Relaxed surfaces of Tl5Pd19 (Pmm2)

Miller indices refer to the conventional cell with roughly a = 12.1 Å, b = 4.1 Å, c = 7.9 Å. A slab's termination, or an adsorbate's site, needn't be the most stable one. Unless it was free, the lattice is the bulk crystal's, which may come from another functional.

A (001) slab with O added as an adsorbate (OPd38Tl10), relaxed in RPBE with the first 24 atoms held:
49
Lattice="8.3453 0 0 0 12.211 0 0 0 20.5193" pbc="T T F"
Tl 0 4.061 5.881
Tl 4.173 4.061 5.881
Tl 0 8.15 5.881
Tl 4.173 8.15 5.881
Tl 0 0 5.987
Tl 4.173 0 5.987
Pd 2.086 2.023 6.129
Pd 6.259 2.023 6.129
Pd 2.086 6.105 6.09
Pd 6.259 6.105 6.09
Pd 2.086 10.188 6.129
Pd 6.259 10.188 6.129
Pd 2.086 4.068 8.021
Pd 6.259 4.068 8.021
Pd 0 6.105 8.011
Pd 4.173 6.105 8.011
Pd 2.086 8.143 8.021
Pd 6.259 8.143 8.021
Pd 2.086 0 8.106
Pd 6.259 0 8.106
Pd 0 2.105 8.057
Pd 4.173 2.105 8.057
Pd 0 10.106 8.057
Pd 4.173 10.106 8.057
Pd 0 8.156 9.938
Pd 4.173 0.002 10.001
Pd 2.077 2.042 9.992
Pd 6.268 2.042 9.992
Pd 4.173 4.032 10.041
Pd 2.114 10.177 9.987
Pd 6.231 10.177 9.987
Pd 0 12.172 10.034
Pd 0 4.067 10.058
Tl 2.113 6.096 10.06
Tl 6.233 6.096 10.06
Pd 4.173 8.182 10.115
Pd 0 2.017 11.905
Pd 4.173 2.024 11.91
Pd 0 10.146 11.918
Pd 2.076 4.008 11.969
Pd 6.269 4.008 11.969
Pd 4.173 6.099 12.015
Pd 0 6.168 11.987
Pd 2.035 8.207 11.985
Pd 6.31 8.207 11.985
Pd 4.173 10.204 11.97
Tl 2.088 0.006 12.199
Tl 6.257 0.006 12.199
O 0 8.176 12.857

A (001) slab with O added as an adsorbate (OPd38Tl10), relaxed in RPBE with the first 24 atoms held:
49
Lattice="8.3453 0 0 0 12.211 0 0 0 20.5193" pbc="T T F"
Tl 0 4.061 5.881
Tl 4.173 4.061 5.881
Tl 0 8.15 5.881
Tl 4.173 8.15 5.881
Tl 0 0 5.987
Tl 4.173 0 5.987
Pd 2.086 2.023 6.129
Pd 6.259 2.023 6.129
Pd 2.086 6.105 6.09
Pd 6.259 6.105 6.09
Pd 2.086 10.188 6.129
Pd 6.259 10.188 6.129
Pd 2.086 4.068 8.021
Pd 6.259 4.068 8.021
Pd 0 6.105 8.011
Pd 4.173 6.105 8.011
Pd 2.086 8.143 8.021
Pd 6.259 8.143 8.021
Pd 2.086 0 8.106
Pd 6.259 0 8.106
Pd 0 2.105 8.057
Pd 4.173 2.105 8.057
Pd 0 10.106 8.057
Pd 4.173 10.106 8.057
Pd 8.323 4.065 9.949
Pd 2.098 2.032 9.979
Pd 6.246 2.039 9.991
Pd 4.146 4.035 10.043
Pd 4.179 8.18 10.035
Pd 2.072 10.166 9.988
Pd 6.277 10.165 9.992
Pd 4.179 12.194 9.988
Pd 8.337 0.084 10.069
Tl 2.088 6.129 10.056
Tl 6.245 6.117 10.07
Pd 8.338 8.109 10.09
Pd 4.164 1.966 11.923
Pd 4.185 10.186 11.906
Pd 8.341 10.198 11.898
Pd 0.012 2.227 11.977
Pd 2.211 3.999 11.976
Pd 6.126 4.015 11.959
Pd 4.156 6.141 11.999
Pd 2.085 8.216 11.97
Pd 6.264 8.194 11.984
Pd 8.343 5.888 12.065
Tl 6.277 0.011 12.203
Tl 2.077 12.193 12.191
O 0.442 4.033 12.98

A (001) slab with O added as an adsorbate (OPd38Tl10), relaxed in RPBE with the first 24 atoms held:
49
Lattice="8.3453 0 0 0 12.211 0 0 0 20.5193" pbc="T T F"
Tl 0 4.061 5.881
Tl 4.173 4.061 5.881
Tl 0 8.15 5.881
Tl 4.173 8.15 5.881
Tl 0 0 5.987
Tl 4.173 0 5.987
Pd 2.086 2.023 6.129
Pd 6.259 2.023 6.129
Pd 2.086 6.105 6.09
Pd 6.259 6.105 6.09
Pd 2.086 10.188 6.129
Pd 6.259 10.188 6.129
Pd 2.086 4.068 8.021
Pd 6.259 4.068 8.021
Pd 0 6.105 8.011
Pd 4.173 6.105 8.011
Pd 2.086 8.143 8.021
Pd 6.259 8.143 8.021
Pd 2.086 0 8.106
Pd 6.259 0 8.106
Pd 0 2.105 8.057
Pd 4.173 2.105 8.057
Pd 0 10.106 8.057
Pd 4.173 10.106 8.057
Pd 2.086 2.051 9.974
Pd 6.259 2.051 9.986
Tl 6.259 6.121 9.97
Pd 2.086 10.152 9.989
Pd 6.259 10.177 9.961
Pd 0.001 12.202 9.989
Pd 4.172 12.202 9.989
Pd 4.179 4.081 10.069
Pd 8.339 4.081 10.069
Pd 0.024 8.14 10.051
Pd 4.148 8.14 10.051
Tl 2.086 6.083 10.159
Pd 0.005 1.994 11.892
Pd 4.168 1.994 11.892
Pd 6.259 8.307 11.944
Pd 0.023 10.184 11.902
Pd 4.149 10.184 11.902
Pd 2.086 3.99 11.99
Pd 2.086 8.142 12
Pd 6.259 3.831 12.057
Pd 4.467 6.156 12.162
Pd 8.051 6.156 12.162
Tl 2.086 12.203 12.189
Tl 6.259 12.186 12.21
O 6.259 5.533 13.077
